Relaxed point defects in Nd3NSe3 (Pnma)

Each is one defect in a periodic cell, named by the atoms that it adds and removes. Nearby atoms may have rearranged, and its site needn't be the most stable one. Unless it was free, the lattice is the bulk crystal's, which may come from another functional.

As in place of one Se atom (AsN12Nd36Se35, charge -1), relaxed in r2SCAN+rVV10:
84
Lattice="0 -12.3327 0 -12.7841 0 0 0 0 -13.4309" pbc="T T T"
Se -1.686 -11.307 -13.39
Se -1.703 -7.192 -13.404
Se -1.703 -3.09 -13.405
Se -5.227 -11.308 -12.002
Se -5.229 -7.187 -11.999
Se -5.225 -3.091 -11.998
Nd -7.324 -9.25 -11.666
Nd -7.328 -5.139 -11.671
Nd -7.321 -1.031 -11.667
Nd -2.699 -9.25 -11.573
Nd -2.722 -5.14 -11.583
Nd -2.693 -1.033 -11.57
Nd -12.278 -7.192 -11.392
Nd -12.278 -3.088 -11.394
Nd -12.248 -11.305 -11.342
Se -9.271 -11.308 -10.895
Se -9.302 -7.192 -10.866
Se -9.301 -3.082 -10.868
N -0.549 -9.23 -10.724
N -0.563 -5.143 -10.703
N -0.543 -1.054 -10.723
N -6.947 -9.257 -9.445
N -6.946 -5.138 -9.444
N -6.939 -1.023 -9.446
Se -2.898 -11.31 -9.274
Se -2.908 -7.207 -9.268
Se -2.907 -3.076 -9.269
Nd -5.878 -11.304 -8.765
Nd -5.888 -7.206 -8.768
Nd -5.885 -3.071 -8.766
Nd -9.161 -9.272 -8.542
Nd -0.85 -9.298 -8.463
Nd -9.11 -5.139 -8.549
Nd -0.953 -5.14 -8.472
Nd -9.155 -1.007 -8.543
Nd -0.852 -0.992 -8.462
As -11.583 -11.315 -8.171
Se -11.615 -7.159 -8.156
Se -11.61 -3.121 -8.157
Se -8.088 -7.202 -6.75
Se -8.046 -11.305 -6.745
Se -4.699 -9.248 -6.678
Se -4.698 -5.141 -6.682
Se -8.084 -3.081 -6.749
Se -4.699 -1.033 -6.674
Se -1.176 -9.235 -5.271
Se -1.165 -5.143 -5.276
Se -1.173 -1.042 -5.267
Nd -11.844 -11.301 -5.025
Nd -11.855 -7.195 -4.969
Nd -11.852 -3.086 -4.97
Nd -3.68 -11.306 -4.882
Nd -3.679 -7.196 -4.883
Nd -3.675 -3.089 -4.885
Nd -6.906 -9.255 -4.67
Nd -6.903 -5.141 -4.674
Nd -6.905 -1.029 -4.668
Se -9.883 -9.246 -4.157
Se -9.878 -5.144 -4.156
Se -9.885 -1.028 -4.154
N -5.837 -11.306 -3.987
N -5.84 -7.195 -3.988
N -5.835 -3.088 -3.989
N -12.237 -11.308 -2.742
N -12.23 -7.194 -2.732
N -12.225 -3.086 -2.733
Se -3.494 -9.253 -2.565
Se -3.489 -5.145 -2.569
Se -3.492 -1.027 -2.567
Nd -0.515 -9.262 -2.06
Nd -0.512 -5.139 -2.051
Nd -0.517 -1.021 -2.058
Nd -10.089 -11.303 -1.857
Nd -10.075 -7.199 -1.843
Nd -5.458 -7.198 -1.755
Nd -10.071 -3.086 -1.841
Nd -5.455 -3.084 -1.755
Nd -5.462 -11.307 -1.75
Se -7.555 -9.247 -1.444
Se -7.552 -5.142 -1.443
Se -7.554 -1.035 -1.446
Se -11.093 -9.25 -0.043
Se -11.086 -5.142 -0.045
Se -11.091 -1.032 -0.047

As in place of one Se atom (AsN12Nd36Se35, charge +1), loosely relaxed in r2SCAN+rVV10:
84
Lattice="0 -12.3327 0 -12.7841 0 0 0 0 -13.4309" pbc="T T T"
Se -1.732 -7.196 -13.428
Se -5.364 -11.31 -11.951
Se -5.31 -7.227 -11.962
Se -5.311 -3.052 -11.961
Nd -7.39 -5.144 -11.666
Nd -7.417 -9.226 -11.63
Nd -2.803 -9.226 -11.614
Nd -2.723 -5.141 -11.602
Nd -7.416 -1.054 -11.63
Nd -2.797 -1.06 -11.61
Nd -12.476 -11.309 -11.548
Nd -12.295 -7.193 -11.425
Nd -12.29 -3.095 -11.431
N -0.627 -9.227 -10.788
Se -9.34 -7.192 -10.805
Se -9.336 -3.089 -10.809
N -0.621 -1.059 -10.788
N -0.575 -5.139 -10.729
Se -9.758 -11.305 -10.407
N -6.992 -9.263 -9.426
N -6.957 -5.138 -9.438
N -6.989 -1.02 -9.426
Se -2.906 -11.311 -9.329
Se -2.916 -7.198 -9.301
Se -2.909 -3.087 -9.294
Nd -5.888 -11.305 -8.754
Nd -5.881 -7.182 -8.753
Nd -5.876 -3.095 -8.751
Nd -0.92 -9.249 -8.552
Nd -0.916 -1.038 -8.553
As -11.387 -11.31 -8.462
Nd -9.115 -5.14 -8.514
Nd -0.944 -5.147 -8.477
Nd -9.085 -9.162 -8.373
Nd -9.083 -1.117 -8.375
Se -11.628 -7.184 -8.152
Se -11.626 -3.102 -8.155
Se -8.029 -11.307 -6.694
Se -4.682 -9.252 -6.698
Se -8.032 -7.137 -6.681
Se -4.684 -5.14 -6.69
Se -8.03 -3.144 -6.683
Se -4.683 -1.027 -6.694
Se -1.093 -9.295 -5.367
Se -1.093 -0.974 -5.371
Se -1.136 -5.141 -5.283
Nd -11.786 -11.301 -4.961
Nd -11.83 -7.196 -4.975
Nd -11.83 -3.078 -4.975
Nd -3.639 -11.305 -4.907
Nd -3.656 -7.198 -4.899
Nd -3.65 -3.086 -4.903
Nd -6.85 -9.263 -4.638
Nd -6.866 -5.142 -4.62
Nd -6.85 -1.023 -4.634
Se -9.834 -9.232 -4.169
Se -9.835 -1.041 -4.159
Se -9.864 -5.14 -4.131
N -5.782 -11.307 -3.958
N -5.796 -7.203 -3.969
N -5.79 -3.083 -3.972
N -12.178 -11.306 -2.768
N -12.21 -7.212 -2.731
N -12.205 -3.066 -2.73
Se -3.43 -9.235 -2.637
Se -3.459 -5.142 -2.597
Se -3.43 -1.047 -2.64
Nd -0.48 -9.248 -2.064
Nd -0.494 -5.14 -2.067
Nd -0.481 -1.034 -2.065
Nd -9.991 -11.301 -1.877
Nd -10.035 -7.202 -1.854
Nd -10.034 -3.082 -1.849
Nd -5.361 -11.307 -1.733
Nd -5.403 -7.199 -1.744
Nd -5.404 -3.082 -1.746
Se -7.51 -9.268 -1.422
Se -7.517 -5.144 -1.432
Se -7.515 -1.01 -1.419
Se -1.887 -11.306 -0.051
Se -11.038 -9.286 -0.028
Se -11.067 -5.144 -0.048
Se -1.729 -3.088 0
Se -11.034 -0.988 -0.032

As in place of one Se atom (AsN12Nd36Se35, atomic moments summing to 0.6 μB), relaxed in r2SCAN+rVV10:
84
Lattice="0 -12.3327 0 -12.7841 0 0 0 0 -13.4309" pbc="T T T"
Se -1.702 -7.2 -13.404
Se -1.7 -3.082 -13.406
Se -5.265 -11.308 -11.982
Se -5.252 -7.207 -11.989
Se -5.257 -3.073 -11.988
Nd -7.37 -9.255 -11.652
Nd -7.345 -5.143 -11.67
Nd -7.369 -1.024 -11.651
Nd -2.732 -9.253 -11.59
Nd -2.72 -5.139 -11.599
Nd -2.729 -1.033 -11.586
Nd -12.318 -11.306 -11.433
Nd -12.279 -7.192 -11.394
Nd -12.277 -3.09 -11.397
Se -9.391 -11.303 -10.76
Se -9.316 -7.196 -10.841
Se -9.313 -3.086 -10.848
N -0.566 -9.247 -10.729
N -0.564 -5.141 -10.714
N -0.561 -1.038 -10.729
N -6.959 -9.259 -9.438
N -6.951 -5.14 -9.442
N -6.953 -1.023 -9.438
Se -2.907 -11.312 -9.291
Se -2.916 -7.197 -9.297
Se -2.914 -3.085 -9.292
Nd -5.883 -11.305 -8.754
Nd -5.888 -7.199 -8.766
Nd -5.886 -3.08 -8.764
Nd -0.917 -9.259 -8.484
Nd -9.12 -9.236 -8.479
Nd -9.111 -5.137 -8.541
Nd -0.953 -5.142 -8.476
Nd -9.119 -1.043 -8.488
Nd -0.914 -1.028 -8.485
As -11.547 -11.311 -8.198
Se -11.625 -7.178 -8.156
Se -11.623 -3.105 -8.157
Se -8.038 -11.309 -6.723
Se -4.688 -9.247 -6.686
Se -8.071 -7.177 -6.728
Se -4.692 -5.142 -6.688
Se -8.073 -3.1 -6.727
Se -4.685 -1.035 -6.684
Se -1.142 -9.267 -5.3
Se -1.155 -5.137 -5.276
Se -1.141 -1.009 -5.302
Nd -11.827 -11.305 -4.983
Nd -11.843 -7.193 -4.976
Nd -11.839 -3.081 -4.976
Nd -3.672 -11.307 -4.891
Nd -3.674 -7.197 -4.885
Nd -3.67 -3.089 -4.89
Nd -6.886 -9.257 -4.665
Nd -6.891 -5.141 -4.655
Nd -6.884 -1.028 -4.662
Se -9.868 -9.246 -4.163
Se -9.865 -1.033 -4.16
Se -9.877 -5.14 -4.146
N -5.82 -11.307 -3.977
N -5.826 -7.198 -3.984
N -5.819 -3.086 -3.984
N -12.214 -11.306 -2.753
N -12.226 -7.196 -2.737
N -12.22 -3.084 -2.736
Se -3.47 -9.248 -2.587
Se -3.479 -5.143 -2.574
Se -3.465 -1.036 -2.593
Nd -0.501 -9.242 -2.063
Nd -0.51 -5.14 -2.056
Nd -0.498 -1.041 -2.065
Nd -10.038 -11.306 -1.864
Nd -10.063 -7.2 -1.85
Nd -5.444 -7.195 -1.751
Nd -10.06 -3.081 -1.845
Nd -5.441 -3.085 -1.751
Nd -5.428 -11.308 -1.746
Se -7.544 -9.257 -1.444
Se -7.549 -5.14 -1.441
Se -7.542 -1.023 -1.441
Se -11.078 -9.262 -0.05
Se -1.728 -11.309 0
Se -11.081 -5.142 -0.047
Se -11.075 -1.016 -0.048
